Relaxed structures from a DFT study of the reaction Te (adatom) + Ge (top layer) → Te (top layer) + Ge (adatom) (incorporation of an adatom) on clean Si(001)-2×1, with its top layer of Ge

They can include metastable forms, forms that only their symmetry keeps from distorting, and reference structures, such as a clean host or a free molecule. Many lattices were held, and may come from another functional. Learned potentials proposed many of the starting structures, and made any amorphous part.

A slab (16 Ge, 32 H, 96 Si and 1 Te atoms), relaxed in r2SCAN+rVV10 with the first 64 atoms held:
145
Lattice="15.3748 0 0 0 15.3748 0 0 0 25" pbc="T T F"
H 1.922 0.789 6
H 5.766 0.789 6
H 9.609 0.789 6
H 13.453 0.789 6
H 1.922 3.055 6
H 5.766 3.055 6
H 9.609 3.055 6
H 13.453 3.055 6
H 1.922 4.633 6
H 5.766 4.633 6
H 9.609 4.633 6
H 13.453 4.633 6
H 1.922 6.899 6
H 5.766 6.899 6
H 9.609 6.899 6
H 13.453 6.899 6
H 1.922 8.476 6
H 5.766 8.476 6
H 9.609 8.476 6
H 13.453 8.476 6
H 1.922 10.742 6
H 5.766 10.742 6
H 9.609 10.742 6
H 13.453 10.742 6
H 1.922 12.32 6
H 5.766 12.32 6
H 9.609 12.32 6
H 13.453 12.32 6
H 1.922 14.586 6
H 5.766 14.586 6
H 9.609 14.586 6
H 13.453 14.586 6
Si 1.922 1.922 6.968
Si 5.766 1.922 6.968
Si 9.609 1.922 6.968
Si 13.453 1.922 6.968
Si 1.922 5.766 6.968
Si 5.766 5.766 6.968
Si 9.609 5.766 6.968
Si 13.453 5.766 6.968
Si 1.922 9.609 6.968
Si 5.766 9.609 6.968
Si 9.609 9.609 6.968
Si 13.453 9.609 6.968
Si 1.922 13.453 6.968
Si 5.766 13.453 6.968
Si 9.609 13.453 6.968
Si 13.453 13.453 6.968
Si 0 1.922 8.327
Si 3.844 1.922 8.327
Si 7.687 1.922 8.327
Si 11.531 1.922 8.327
Si 0 5.766 8.327
Si 3.844 5.766 8.327
Si 7.687 5.766 8.327
Si 11.531 5.766 8.327
Si 0 9.609 8.327
Si 3.844 9.609 8.327
Si 7.687 9.609 8.327
Si 11.531 9.609 8.327
Si 0 13.453 8.327
Si 3.844 13.453 8.327
Si 7.687 13.453 8.327
Si 11.531 13.453 8.327
Si 11.598 0.003 9.693
Si 15.359 0.004 9.693
Si 3.845 3.844 9.675
Si 7.639 3.844 9.673
Si 11.57 3.844 9.681
Si 15.331 3.844 9.689
Si 3.863 7.692 9.672
Si 7.68 7.691 9.673
Si 11.598 7.684 9.692
Si 15.36 7.683 9.694
Si 3.85 11.531 9.678
Si 7.634 11.531 9.683
Si 11.545 11.531 9.691
Si 15.323 11.531 9.681
Si 3.863 15.369 9.672
Si 7.68 15.371 9.673
Si 9.603 3.844 10.931
Si 1.93 0.016 10.987
Si 1.899 3.844 10.975
Si 1.931 7.672 10.987
Si 9.642 7.693 10.957
Si 1.896 11.532 10.958
Si 9.579 11.531 10.969
Si 9.642 15.369 10.957
Si 5.739 3.843 11.085
Si 13.443 3.843 11.14
Si 5.776 7.727 11.056
Si 5.736 11.53 11.108
Si 13.433 11.531 11.125
Si 5.776 15.334 11.056
Si 13.484 0.023 11.156
Si 13.484 7.664 11.156
Si 1.942 1.938 12.325
Si 9.628 1.938 12.27
Si 1.941 5.75 12.324
Si 9.628 5.75 12.27
Si 1.917 9.614 12.294
Si 9.613 9.604 12.308
Si 1.917 13.45 12.294
Si 9.612 13.459 12.309
Si 5.702 1.871 12.407
Si 5.7 5.815 12.408
Si 5.746 9.612 12.495
Si 13.475 9.606 12.524
Si 5.744 13.449 12.496
Si 13.474 13.455 12.525
Si 13.491 1.955 12.581
Si 13.49 5.731 12.582
Si 7.694 1.899 13.624
Si 7.693 5.782 13.624
Si 3.787 1.816 13.748
Si 3.786 5.872 13.748
Si 11.433 1.824 13.825
Si 11.432 5.865 13.825
Si 3.764 9.481 13.785
Si 11.47 9.486 13.791
Si 0.091 9.731 13.808
Si 7.737 9.745 13.776
Si 0.091 13.33 13.809
Si 7.736 13.309 13.776
Si 3.763 13.584 13.785
Si 11.47 13.577 13.791
Si 0.139 2.098 13.874
Si 0.139 5.588 13.874
Ge 0.983 0.009 14.592
Ge 0.983 7.677 14.591
Ge 8.622 7.729 14.617
Ge 2.913 11.532 14.6
Ge 10.597 11.531 14.598
Ge 8.622 15.324 14.615
Ge 10.541 3.843 14.763
Ge 3.584 3.844 14.956
Ge 7.883 3.841 14.962
Ge 3.367 0.025 15.368
Ge 3.367 7.664 15.367
Ge 11.006 7.693 15.409
Ge 0.533 11.53 15.42
Ge 8.207 11.527 15.384
Ge 11.006 15.37 15.41
Ge 0.827 3.843 15.531
Te 5.787 3.845 16.627

A slab (16 Ge, 32 H, 96 Si and 1 Te atoms), relaxed in r2SCAN+rVV10 with the first 64 atoms held:
145
Lattice="15.3748 0 0 0 15.3748 0 0 0 25" pbc="T T F"
H 1.922 0.789 6
H 5.766 0.789 6
H 9.609 0.789 6
H 13.453 0.789 6
H 1.922 3.055 6
H 5.766 3.055 6
H 9.609 3.055 6
H 13.453 3.055 6
H 1.922 4.633 6
H 5.766 4.633 6
H 9.609 4.633 6
H 13.453 4.633 6
H 1.922 6.899 6
H 5.766 6.899 6
H 9.609 6.899 6
H 13.453 6.899 6
H 1.922 8.476 6
H 5.766 8.476 6
H 9.609 8.476 6
H 13.453 8.476 6
H 1.922 10.742 6
H 5.766 10.742 6
H 9.609 10.742 6
H 13.453 10.742 6
H 1.922 12.32 6
H 5.766 12.32 6
H 9.609 12.32 6
H 13.453 12.32 6
H 1.922 14.586 6
H 5.766 14.586 6
H 9.609 14.586 6
H 13.453 14.586 6
Si 1.922 1.922 6.968
Si 5.766 1.922 6.968
Si 9.609 1.922 6.968
Si 13.453 1.922 6.968
Si 1.922 5.766 6.968
Si 5.766 5.766 6.968
Si 9.609 5.766 6.968
Si 13.453 5.766 6.968
Si 1.922 9.609 6.968
Si 5.766 9.609 6.968
Si 9.609 9.609 6.968
Si 13.453 9.609 6.968
Si 1.922 13.453 6.968
Si 5.766 13.453 6.968
Si 9.609 13.453 6.968
Si 13.453 13.453 6.968
Si 0 1.922 8.327
Si 3.844 1.922 8.327
Si 7.687 1.922 8.327
Si 11.531 1.922 8.327
Si 0 5.766 8.327
Si 3.844 5.766 8.327
Si 7.687 5.766 8.327
Si 11.531 5.766 8.327
Si 0 9.609 8.327
Si 3.844 9.609 8.327
Si 7.687 9.609 8.327
Si 11.531 9.609 8.327
Si 0 13.453 8.327
Si 3.844 13.453 8.327
Si 7.687 13.453 8.327
Si 11.531 13.453 8.327
Si 0.003 0.009 9.665
Si 3.895 0.001 9.677
Si 7.676 0.002 9.681
Si 11.574 -0.001 9.678
Si 3.862 3.845 9.682
Si 7.655 3.839 9.695
Si 11.547 3.839 9.685
Si 15.323 3.843 9.685
Si 3.887 7.686 9.681
Si 7.674 7.688 9.685
Si 11.574 7.689 9.688
Si 15.345 7.692 9.694
Si 3.855 11.527 9.677
Si 7.645 11.529 9.686
Si 11.542 11.534 9.679
Si 15.332 11.524 9.671
Si 1.948 0 10.957
Si 1.903 3.847 10.957
Si 9.608 3.834 10.992
Si 1.937 7.69 10.96
Si 9.627 7.702 10.973
Si 1.899 11.526 10.956
Si 9.593 11.501 10.974
Si 9.628 15.35 10.971
Si 13.492 0.027 11.07
Si 5.75 3.844 11.116
Si 13.426 3.854 11.122
Si 5.783 7.683 11.111
Si 13.455 7.71 11.139
Si 5.737 11.518 11.104
Si 13.439 11.511 11.088
Si 5.787 15.373 11.106
Si 1.93 1.924 12.288
Si 9.641 1.884 12.323
Si 1.92 5.767 12.293
Si 9.613 5.779 12.295
Si 1.915 9.61 12.3
Si 9.635 9.603 12.33
Si 9.554 13.426 12.302
Si 1.909 13.45 12.284
Si 13.497 13.469 12.399
Si 5.763 1.919 12.503
Si 13.475 1.92 12.509
Si 5.765 5.765 12.516
Si 13.439 5.777 12.518
Si 5.764 9.599 12.507
Si 5.73 13.444 12.482
Si 13.402 9.634 12.552
Si 11.496 13.515 13.596
Si 7.797 5.622 13.743
Si 7.785 9.76 13.732
Si 3.771 1.792 13.785
Si 11.502 1.825 13.828
Si 7.76 2.032 13.777
Si 0.088 2.058 13.782
Si 0.069 5.646 13.781
Si 3.768 5.895 13.787
Si 11.44 5.93 13.796
Si 3.769 9.48 13.787
Si 0.054 9.749 13.782
Si 7.695 13.247 13.774
Si 0.05 13.332 13.765
Si 3.751 13.573 13.77
Si 11.404 9.602 13.874
Ge 2.907 3.843 14.594
Ge 10.585 3.876 14.622
Ge 0.925 7.701 14.593
Ge 2.895 11.526 14.595
Ge 8.486 15.309 14.59
Ge 0.926 15.372 14.586
Ge 10.66 11.601 15.066
Ge 10.904 15.298 15.223
Te 8.171 7.689 15.26
Ge 8.195 3.839 15.377
Ge 0.523 3.852 15.397
Ge 3.311 7.689 15.398
Ge 0.497 11.547 15.387
Ge 8.124 11.503 15.407
Ge 3.314 15.365 15.389
Ge 11.027 7.726 15.45
Ge 12.273 13.244 15.946

A slab (16 Ge, 32 H, 96 Si and 1 Te atoms), relaxed in r2SCAN+rVV10 with the first 64 atoms held:
145
Lattice="15.3748 0 0 0 15.3748 0 0 0 25" pbc="T T F"
H 1.922 0.789 6
H 5.766 0.789 6
H 9.609 0.789 6
H 13.453 0.789 6
H 1.922 3.055 6
H 5.766 3.055 6
H 9.609 3.055 6
H 13.453 3.055 6
H 1.922 4.633 6
H 5.766 4.633 6
H 9.609 4.633 6
H 13.453 4.633 6
H 1.922 6.899 6
H 5.766 6.899 6
H 9.609 6.899 6
H 13.453 6.899 6
H 1.922 8.476 6
H 5.766 8.476 6
H 9.609 8.476 6
H 13.453 8.476 6
H 1.922 10.742 6
H 5.766 10.742 6
H 9.609 10.742 6
H 13.453 10.742 6
H 1.922 12.32 6
H 5.766 12.32 6
H 9.609 12.32 6
H 13.453 12.32 6
H 1.922 14.586 6
H 5.766 14.586 6
H 9.609 14.586 6
H 13.453 14.586 6
Si 1.922 1.922 6.968
Si 5.766 1.922 6.968
Si 9.609 1.922 6.968
Si 13.453 1.922 6.968
Si 1.922 5.766 6.968
Si 5.766 5.766 6.968
Si 9.609 5.766 6.968
Si 13.453 5.766 6.968
Si 1.922 9.609 6.968
Si 5.766 9.609 6.968
Si 9.609 9.609 6.968
Si 13.453 9.609 6.968
Si 1.922 13.453 6.968
Si 5.766 13.453 6.968
Si 9.609 13.453 6.968
Si 13.453 13.453 6.968
Si 0 1.922 8.327
Si 3.844 1.922 8.327
Si 7.687 1.922 8.327
Si 11.531 1.922 8.327
Si 0 5.766 8.327
Si 3.844 5.766 8.327
Si 7.687 5.766 8.327
Si 11.531 5.766 8.327
Si 0 9.609 8.327
Si 3.844 9.609 8.327
Si 7.687 9.609 8.327
Si 11.531 9.609 8.327
Si 0 13.453 8.327
Si 3.844 13.453 8.327
Si 7.687 13.453 8.327
Si 11.531 13.453 8.327
Si 3.886 -0.001 9.691
Si 11.581 0.001 9.682
Si 15.369 0 9.693
Si 3.861 3.848 9.688
Si 7.645 3.845 9.688
Si 11.551 3.841 9.677
Si 15.335 3.849 9.693
Si 3.881 7.687 9.679
Si 7.68 7.679 9.659
Si 11.58 7.685 9.674
Si 15.356 7.685 9.681
Si 3.853 11.53 9.684
Si 7.652 11.537 9.673
Si 11.542 11.536 9.673
Si 15.32 11.532 9.684
Si 7.664 15.37 9.695
Si 9.627 7.685 10.94
Si 9.601 3.845 10.962
Si 1.912 3.86 10.985
Si 1.934 7.711 10.969
Si 9.595 11.527 10.961
Si 1.892 11.558 10.969
Si 1.948 15.365 10.992
Si 9.632 15.371 10.962
Si 13.475 0.004 11.115
Si 5.746 3.833 11.124
Si 13.43 3.841 11.115
Si 5.799 7.66 11.072
Si 13.467 7.687 11.108
Si 13.416 11.545 11.105
Si 5.758 11.551 11.089
Si 5.772 15.351 11.137
Si 1.925 1.932 12.313
Si 9.614 1.92 12.295
Si 1.943 5.804 12.322
Si 9.616 5.779 12.276
Si 1.854 9.633 12.296
Si 9.592 9.593 12.272
Si 1.948 13.446 12.342
Si 9.606 13.448 12.3
Si 5.804 9.592 12.403
Si 5.762 1.909 12.519
Si 13.455 1.923 12.517
Si 5.786 5.768 12.513
Si 13.437 5.765 12.503
Si 13.399 9.617 12.481
Si 13.449 13.463 12.51
Si 5.726 13.429 12.554
Si 3.799 9.561 13.589
Si 7.811 5.613 13.734
Si 7.77 9.751 13.716
Si 3.775 1.761 13.808
Si 11.459 1.792 13.794
Si 0.077 2.049 13.8
Si 7.764 2.038 13.781
Si 0.064 5.642 13.781
Si 3.807 5.854 13.821
Si 11.436 5.897 13.78
Si 11.412 9.485 13.766
Si 15.37 9.807 13.77
Si 0.066 13.33 13.785
Si 7.748 13.317 13.781
Si 11.455 13.582 13.795
Si 3.734 13.447 13.874
Ge 2.906 3.802 14.645
Ge 10.579 3.839 14.588
Ge 0.785 7.744 14.576
Ge 10.558 11.539 14.587
Ge 0.948 15.368 14.606
Ge 8.624 15.362 14.603
Ge 2.982 11.459 15.076
Te 8.165 7.689 15.247
Ge 3.203 7.765 15.202
Ge 11.007 -0.001 15.403
Ge 8.198 3.845 15.378
Ge 0.512 3.853 15.411
Ge 11.013 7.696 15.427
Ge 0.449 11.543 15.413
Ge 8.162 11.508 15.374
Ge 3.321 15.331 15.408
Ge 4.584 9.795 15.947

A slab (16 Ge, 32 H, 96 Si and 1 Te atoms), relaxed in r2SCAN+rVV10 with the first 64 atoms held:
145
Lattice="15.3748 0 0 0 15.3748 0 0 0 25" pbc="T T F"
H 1.922 0.789 6
H 5.766 0.789 6
H 9.609 0.789 6
H 13.453 0.789 6
H 1.922 3.055 6
H 5.766 3.055 6
H 9.609 3.055 6
H 13.453 3.055 6
H 1.922 4.633 6
H 5.766 4.633 6
H 9.609 4.633 6
H 13.453 4.633 6
H 1.922 6.899 6
H 5.766 6.899 6
H 9.609 6.899 6
H 13.453 6.899 6
H 1.922 8.476 6
H 5.766 8.476 6
H 9.609 8.476 6
H 13.453 8.476 6
H 1.922 10.742 6
H 5.766 10.742 6
H 9.609 10.742 6
H 13.453 10.742 6
H 1.922 12.32 6
H 5.766 12.32 6
H 9.609 12.32 6
H 13.453 12.32 6
H 1.922 14.586 6
H 5.766 14.586 6
H 9.609 14.586 6
H 13.453 14.586 6
Si 1.922 1.922 6.968
Si 5.766 1.922 6.968
Si 9.609 1.922 6.968
Si 13.453 1.922 6.968
Si 1.922 5.766 6.968
Si 5.766 5.766 6.968
Si 9.609 5.766 6.968
Si 13.453 5.766 6.968
Si 1.922 9.609 6.968
Si 5.766 9.609 6.968
Si 9.609 9.609 6.968
Si 13.453 9.609 6.968
Si 1.922 13.453 6.968
Si 5.766 13.453 6.968
Si 9.609 13.453 6.968
Si 13.453 13.453 6.968
Si 0 1.922 8.327
Si 3.844 1.922 8.327
Si 7.687 1.922 8.327
Si 11.531 1.922 8.327
Si 0 5.766 8.327
Si 3.844 5.766 8.327
Si 7.687 5.766 8.327
Si 11.531 5.766 8.327
Si 0 9.609 8.327
Si 3.844 9.609 8.327
Si 7.687 9.609 8.327
Si 11.531 9.609 8.327
Si 0 13.453 8.327
Si 3.844 13.453 8.327
Si 7.687 13.453 8.327
Si 11.531 13.453 8.327
Si 3.887 0.007 9.67
Si 7.683 -0.001 9.684
Si 11.585 0.001 9.683
Si 15.365 0.003 9.677
Si 3.872 3.839 9.694
Si 7.652 3.843 9.694
Si 11.539 3.84 9.688
Si 15.327 3.845 9.683
Si 3.891 7.688 9.684
Si 7.665 7.692 9.68
Si 11.569 7.694 9.689
Si 15.355 7.687 9.681
Si 3.842 11.521 9.666
Si 7.654 11.53 9.683
Si 11.549 11.53 9.678
Si 15.325 11.529 9.679
Si 1.946 0.003 10.954
Si 9.641 0.026 10.972
Si 1.904 3.841 10.961
Si 9.594 3.836 10.994
Si 1.939 7.685 10.958
Si 9.611 7.71 10.971
Si 1.897 11.53 10.959
Si 9.604 11.55 10.976
Si 5.779 0.019 11.087
Si 13.486 0.014 11.106
Si 5.763 3.818 11.139
Si 13.429 3.848 11.113
Si 5.787 7.676 11.121
Si 13.468 7.686 11.115
Si 5.731 11.502 11.071
Si 13.431 11.532 11.109
Si 1.926 1.919 12.297
Si 9.583 1.915 12.345
Si 1.919 5.765 12.294
Si 9.601 5.79 12.287
Si 1.911 9.606 12.292
Si 9.585 9.638 12.318
Si 1.934 13.456 12.285
Si 9.672 13.477 12.3
Si 5.716 13.436 12.399
Si 13.447 1.931 12.509
Si 5.762 5.754 12.521
Si 13.433 5.769 12.512
Si 5.732 9.607 12.511
Si 13.445 9.61 12.504
Si 13.485 13.462 12.485
Si 5.8 1.893 12.554
Si 7.722 13.391 13.585
Si 7.792 5.591 13.74
Si 3.778 1.778 13.786
Si 11.461 1.795 13.796
Si 0.07 2.05 13.781
Si 0.063 5.639 13.779
Si 3.764 5.883 13.79
Si 11.426 5.901 13.784
Si 3.75 9.469 13.793
Si 11.441 9.487 13.784
Si 0.065 9.739 13.785
Si 7.742 9.728 13.771
Si 0.091 13.334 13.77
Si 3.791 13.574 13.769
Si 11.521 13.654 13.784
Si 7.792 1.916 13.873
Ge 0.946 0.006 14.596
Ge 2.908 3.827 14.594
Ge 10.568 3.837 14.59
Ge 0.926 7.686 14.596
Ge 2.915 11.534 14.59
Ge 10.723 11.593 14.581
Ge 8.54 15.301 15.078
Ge 8.302 11.606 15.212
Te 8.162 7.667 15.28
Ge 11.072 0.013 15.427
Ge 0.523 3.844 15.388
Ge 8.198 3.822 15.376
Ge 3.311 7.676 15.408
Ge 11.011 7.694 15.44
Ge 0.527 11.541 15.387
Ge 3.341 15.356 15.395
Ge 6.922 13.649 15.937

A slab (16 Ge, 32 H, 96 Si and 1 Te atoms), relaxed in r2SCAN+rVV10 with the first 64 atoms held:
145
Lattice="15.3748 0 0 0 15.3748 0 0 0 25" pbc="T T F"
H 1.922 0.789 6
H 5.766 0.789 6
H 9.609 0.789 6
H 13.453 0.789 6
H 1.922 3.055 6
H 5.766 3.055 6
H 9.609 3.055 6
H 13.453 3.055 6
H 1.922 4.633 6
H 5.766 4.633 6
H 9.609 4.633 6
H 13.453 4.633 6
H 1.922 6.899 6
H 5.766 6.899 6
H 9.609 6.899 6
H 13.453 6.899 6
H 1.922 8.476 6
H 5.766 8.476 6
H 9.609 8.476 6
H 13.453 8.476 6
H 1.922 10.742 6
H 5.766 10.742 6
H 9.609 10.742 6
H 13.453 10.742 6
H 1.922 12.32 6
H 5.766 12.32 6
H 9.609 12.32 6
H 13.453 12.32 6
H 1.922 14.586 6
H 5.766 14.586 6
H 9.609 14.586 6
H 13.453 14.586 6
Si 1.922 1.922 6.968
Si 5.766 1.922 6.968
Si 9.609 1.922 6.968
Si 13.453 1.922 6.968
Si 1.922 5.766 6.968
Si 5.766 5.766 6.968
Si 9.609 5.766 6.968
Si 13.453 5.766 6.968
Si 1.922 9.609 6.968
Si 5.766 9.609 6.968
Si 9.609 9.609 6.968
Si 13.453 9.609 6.968
Si 1.922 13.453 6.968
Si 5.766 13.453 6.968
Si 9.609 13.453 6.968
Si 13.453 13.453 6.968
Si 0 1.922 8.327
Si 3.844 1.922 8.327
Si 7.687 1.922 8.327
Si 11.531 1.922 8.327
Si 0 5.766 8.327
Si 3.844 5.766 8.327
Si 7.687 5.766 8.327
Si 11.531 5.766 8.327
Si 0 9.609 8.327
Si 3.844 9.609 8.327
Si 7.687 9.609 8.327
Si 11.531 9.609 8.327
Si 0 13.453 8.327
Si 3.844 13.453 8.327
Si 7.687 13.453 8.327
Si 11.531 13.453 8.327
Si 3.89 0 9.682
Si 7.682 -0.001 9.692
Si 3.858 3.844 9.683
Si 7.649 3.848 9.692
Si 11.545 3.844 9.682
Si 15.319 3.845 9.688
Si 0 7.678 9.667
Si 3.891 7.685 9.678
Si 7.665 7.686 9.675
Si 11.572 7.687 9.675
Si 3.86 11.532 9.679
Si 7.642 11.532 9.684
Si 11.543 11.534 9.675
Si 15.336 11.539 9.669
Si 11.571 15.373 9.694
Si 15.344 15.371 9.694
Si 1.898 3.842 10.959
Si 9.604 3.856 10.98
Si 1.945 7.686 10.959
Si 9.619 7.71 10.954
Si 1.902 11.534 10.955
Si 9.593 11.553 10.965
Si 1.938 15.372 10.958
Si 9.633 15.362 10.996
Si 5.786 -0.001 11.111
Si 5.746 3.841 11.118
Si 13.417 3.837 11.128
Si 5.782 7.686 11.108
Si 13.485 7.665 11.07
Si 5.741 11.536 11.111
Si 13.442 11.559 11.08
Si 13.455 15.356 11.143
Si 1.915 1.92 12.292
Si 9.606 1.93 12.312
Si 1.918 5.764 12.293
Si 9.605 5.804 12.293
Si 1.909 9.612 12.286
Si 9.548 9.629 12.275
Si 9.634 13.44 12.344
Si 1.915 13.451 12.295
Si 13.491 9.604 12.388
Si 5.762 1.918 12.511
Si 13.439 1.915 12.527
Si 5.752 5.767 12.51
Si 13.453 5.776 12.513
Si 5.739 9.607 12.495
Si 5.767 13.457 12.508
Si 13.413 13.43 12.554
Si 11.481 9.561 13.578
Si 7.781 5.617 13.737
Si 7.747 9.797 13.731
Si 3.764 1.793 13.782
Si 11.448 1.764 13.818
Si 0.069 2.04 13.786
Si 7.754 2.031 13.792
Si 0.07 5.63 13.786
Si 11.442 5.836 13.799
Si 3.76 5.896 13.793
Si 3.753 9.485 13.778
Si 0.044 9.732 13.76
Si 0.061 13.314 13.781
Si 7.753 13.303 13.789
Si 3.768 13.582 13.781
Si 11.419 13.462 13.877
Ge 2.899 3.842 14.596
Ge 0.909 7.691 14.587
Ge 2.896 11.535 14.593
Ge 0.931 15.361 14.595
Ge 8.623 15.35 14.611
Ge 10.54 3.791 14.652
Ge 10.648 11.46 15.036
Te 8.123 7.707 15.245
Ge 10.928 7.77 15.202
Ge 0.514 3.836 15.4
Ge 8.145 3.849 15.391
Ge 3.298 7.698 15.398
Ge 0.498 11.514 15.384
Ge 8.121 11.508 15.418
Ge 10.996 15.335 15.414
Ge 3.316 15.373 15.394
Ge 12.227 9.807 15.961

A slab (16 Ge, 32 H, 96 Si and 1 Te atoms), relaxed in r2SCAN+rVV10 with the first 64 atoms held:
145
Lattice="15.3748 0 0 0 15.3748 0 0 0 25" pbc="T T F"
H 1.922 0.789 6
H 5.766 0.789 6
H 9.609 0.789 6
H 13.453 0.789 6
H 1.922 3.055 6
H 5.766 3.055 6
H 9.609 3.055 6
H 13.453 3.055 6
H 1.922 4.633 6
H 5.766 4.633 6
H 9.609 4.633 6
H 13.453 4.633 6
H 1.922 6.899 6
H 5.766 6.899 6
H 9.609 6.899 6
H 13.453 6.899 6
H 1.922 8.476 6
H 5.766 8.476 6
H 9.609 8.476 6
H 13.453 8.476 6
H 1.922 10.742 6
H 5.766 10.742 6
H 9.609 10.742 6
H 13.453 10.742 6
H 1.922 12.32 6
H 5.766 12.32 6
H 9.609 12.32 6
H 13.453 12.32 6
H 1.922 14.586 6
H 5.766 14.586 6
H 9.609 14.586 6
H 13.453 14.586 6
Si 1.922 1.922 6.968
Si 5.766 1.922 6.968
Si 9.609 1.922 6.968
Si 13.453 1.922 6.968
Si 1.922 5.766 6.968
Si 5.766 5.766 6.968
Si 9.609 5.766 6.968
Si 13.453 5.766 6.968
Si 1.922 9.609 6.968
Si 5.766 9.609 6.968
Si 9.609 9.609 6.968
Si 13.453 9.609 6.968
Si 1.922 13.453 6.968
Si 5.766 13.453 6.968
Si 9.609 13.453 6.968
Si 13.453 13.453 6.968
Si 0 1.922 8.327
Si 3.844 1.922 8.327
Si 7.687 1.922 8.327
Si 11.531 1.922 8.327
Si 0 5.766 8.327
Si 3.844 5.766 8.327
Si 7.687 5.766 8.327
Si 11.531 5.766 8.327
Si 0 9.609 8.327
Si 3.844 9.609 8.327
Si 7.687 9.609 8.327
Si 11.531 9.609 8.327
Si 0 13.453 8.327
Si 3.844 13.453 8.327
Si 7.687 13.453 8.327
Si 11.531 13.453 8.327
Si 3.869 0 9.682
Si 7.655 -0.001 9.685
Si 15.35 0.01 9.662
Si 3.884 3.845 9.676
Si 7.686 3.839 9.69
Si 11.577 3.84 9.691
Si 15.343 3.844 9.693
Si 3.856 7.686 9.685
Si 7.649 7.691 9.686
Si 11.554 7.69 9.678
Si 15.315 7.689 9.689
Si 3.876 11.527 9.672
Si 7.663 11.53 9.683
Si 11.554 11.536 9.691
Si 15.355 11.523 9.674
Si 11.552 15.373 9.674
Si 1.912 0.002 10.957
Si 1.937 3.846 10.957
Si 9.637 3.837 10.995
Si 1.894 7.688 10.961
Si 9.604 7.706 10.958
Si 1.932 11.53 10.957
Si 9.599 11.51 10.991
Si 9.605 15.353 10.97
Si 13.461 0.036 11.067
Si 5.784 3.842 11.096
Si 13.457 3.853 11.146
Si 5.749 7.689 11.113
Si 13.421 7.696 11.134
Si 5.764 11.516 11.095
Si 13.467 11.508 11.091
Si 5.758 15.365 11.113
Si 1.929 1.924 12.29
Si 9.699 1.884 12.314
Si 1.913 5.765 12.295
Si 9.68 5.792 12.281
Si 1.909 9.611 12.295
Si 9.634 9.597 12.325
Si 9.562 13.442 12.326
Si 1.909 13.454 12.287
Si 13.508 13.471 12.385
Si 5.742 1.925 12.489
Si 13.452 1.915 12.529
Si 5.735 5.759 12.498
Si 13.409 5.778 12.542
Si 5.753 9.602 12.511
Si 13.405 9.623 12.54
Si 5.73 13.434 12.487
Si 11.522 13.521 13.595
Si 7.765 1.884 13.726
Si 7.79 5.749 13.681
Si 7.782 9.745 13.728
Si 0.082 1.792 13.777
Si 3.767 2.054 13.792
Si 3.755 5.637 13.796
Si 11.415 5.831 13.844
Si 0.056 5.896 13.78
Si 0.05 9.481 13.777
Si 3.757 9.743 13.787
Si 7.684 13.219 13.799
Si 3.752 13.312 13.777
Si 0.051 13.583 13.767
Si 11.48 1.951 13.864
Si 11.414 9.581 13.856
Ge 0.926 3.848 14.594
Ge 2.894 7.693 14.598
Ge 0.902 11.533 14.591
Ge 8.578 15.227 14.646
Ge 2.907 15.369 14.588
Ge 8.811 3.815 14.66
Ge 10.676 11.59 15.033
Ge 11.01 15.331 15.214
Ge 11.162 3.883 15.346
Te 8.22 7.693 15.289
Ge 3.309 3.844 15.408
Ge 0.51 7.688 15.391
Ge 11.098 7.699 15.433
Ge 3.296 11.533 15.403
Ge 8.137 11.473 15.4
Ge 0.516 15.368 15.384
Ge 12.272 13.234 15.946
